Relaxed structures: In0.25Ga0.75As0.6875Sb0.3125/In0.0625Al0.625Ga0.3125As0.4375Sb0.5625 on InP(001)

Each layer is strained to the substrate's lattice, and an alloy is one quasirandom cell.

Bulk In0.0625Al0.625Ga0.3125As0.4375Sb0.5625, strained in its (001) plane (10 Al, 7 As, 5 Ga, 1 In and 9 Sb atoms), relaxed in r2SCAN+rVV10:
32
Lattice="8.3226 0 0 0 8.3226 0 0 0 12.0512" pbc="T T T"
Al 4.177 4.045 0.651
Al 4.078 0.092 0.808
Ga 8.313 4.187 0.788
Al 0.117 8.312 0.938
As 2.138 0.038 2.344
Sb 6.214 0.015 2.331
Sb 2.12 4.137 2.307
Sb 6.204 4.133 2.333
Ga 2.191 6.34 3.776
Ga 2.094 1.995 3.869
Ga 6.24 2.053 3.941
Al 6.112 6.252 3.867
As 0.017 2.006 5.287
As 4.153 2.043 5.3
Sb 0.01 6.278 5.272
As 4.144 6.292 5.299
Ga 4.158 4.167 6.59
Al 8.312 4.034 6.651
Al 4.165 0.005 6.751
Al 8.309 0.087 6.845
As 2.103 8.285 8.13
As 6.207 0.045 8.212
Sb 6.207 4.13 8.237
Sb 2.1 4.213 8.156
Al 2.083 6.364 9.644
Al 6.238 6.375 9.671
In 2.173 1.996 9.771
Al 6.132 1.958 9.784
As 4.241 2.009 11.347
Sb 0.017 6.304 11.279
Sb 4.144 6.288 11.272
Sb 8.251 2.037 11.367

A superlattice of the two layers (14 Al, 29 As, 28 Ga, 6 In and 19 Sb atoms), relaxed in r2SCAN:
96
Lattice="8.3226 0 0 0 8.3226 0 0 0 35.8316" pbc="T T T"
Ga 4.221 4.144 0.686
Ga 4.171 0.022 0.774
Ga 8.248 4.075 0.772
In 8.314 0.069 0.869
Sb 2.107 4.132 2.23
As 6.203 4.14 2.203
As 2.208 0.022 2.27
As 6.114 0.007 2.31
Ga 2.152 1.984 3.731
Ga 6.169 2.087 3.675
Ga 6.19 6.224 3.656
Ga 2.127 6.333 3.669
As 0.001 2.038 4.962
As 0.018 6.272 4.961
As 4.132 6.251 5.126
As 4.156 2.057 5.186
In 0.128 4.149 6.505
Ga 4.074 4.173 6.502
In 0.02 0 6.61
Ga 4.153 8.295 6.594
Sb 6.151 4.226 8.042
As 6.136 8.256 8.038
As 2.203 0.012 8.144
As 2.221 4.136 8.117
Ga 2.153 6.223 9.497
Ga 6.181 6.349 9.538
In 6.107 1.978 9.648
Ga 2.239 2.088 9.596
Sb 8.321 6.204 11.012
Sb 0.099 2.126 11.124
Sb 4.167 6.272 11.191
As 4.078 2.04 11.289
Ga 4.237 4.086 12.672
Ga 8.214 4.193 12.688
Ga 4.115 0.061 12.794
In 0.037 8.29 12.824
As 6.143 0.012 14.239
As 6.226 4.149 14.181
Sb 2.069 4.179 14.16
As 2.175 8.318 14.323
Ga 6.241 2.073 15.624
Ga 6.204 6.252 15.62
Ga 2.067 2.039 15.676
Ga 2.114 6.293 15.71
As 4.152 2.071 17.021
As 8.315 6.266 17.032
As 8.319 2.062 17.05
As 4.17 6.25 17.094
Al 4.08 0.034 18.447
Al 4.16 4.125 18.382
Ga 8.319 4.168 18.406
Al 0.081 0 18.469
As 2.094 0.018 19.941
Sb 6.228 0.022 19.957
Sb 2.088 4.15 19.993
Sb 6.228 4.13 19.997
Ga 2.151 6.357 21.444
Ga 2.081 1.973 21.509
Al 6.128 6.265 21.518
Ga 6.241 2.044 21.598
As 4.139 6.3 22.946
As 0.014 1.999 22.963
As 4.145 2.034 22.958
Sb 8.317 6.287 22.973
Al 8.31 4.03 24.341
Ga 4.155 4.168 24.26
Al 4.162 0.003 24.431
Al 8.304 0.093 24.545
As 2.103 8.29 25.83
As 6.2 0.048 25.915
Sb 6.201 4.129 25.935
Sb 2.102 4.215 25.851
Al 2.082 6.369 27.351
Al 6.236 6.381 27.384
In 2.168 1.999 27.487
Al 6.13 1.956 27.503
Sb 0.02 6.317 29.003
Sb 4.14 6.304 28.993
As 4.238 1.994 29.072
Sb 8.248 2.036 29.107
Al 4.18 4.046 30.404
Al 4.076 0.092 30.625
Ga 8.309 4.201 30.575
Al 0.123 8.311 30.751
Sb 2.141 4.138 32.076
Sb 6.182 4.151 32.108
As 2.137 0.041 32.195
Sb 6.219 0.016 32.16
Ga 2.224 6.301 33.602
Ga 2.095 2.043 33.707
Ga 6.24 2.087 33.741
Al 6.087 6.241 33.694
As 4.175 2.062 35.143
As 8.319 2.136 35.093
Sb 0.012 6.175 35.051
As 4.147 6.269 35.178
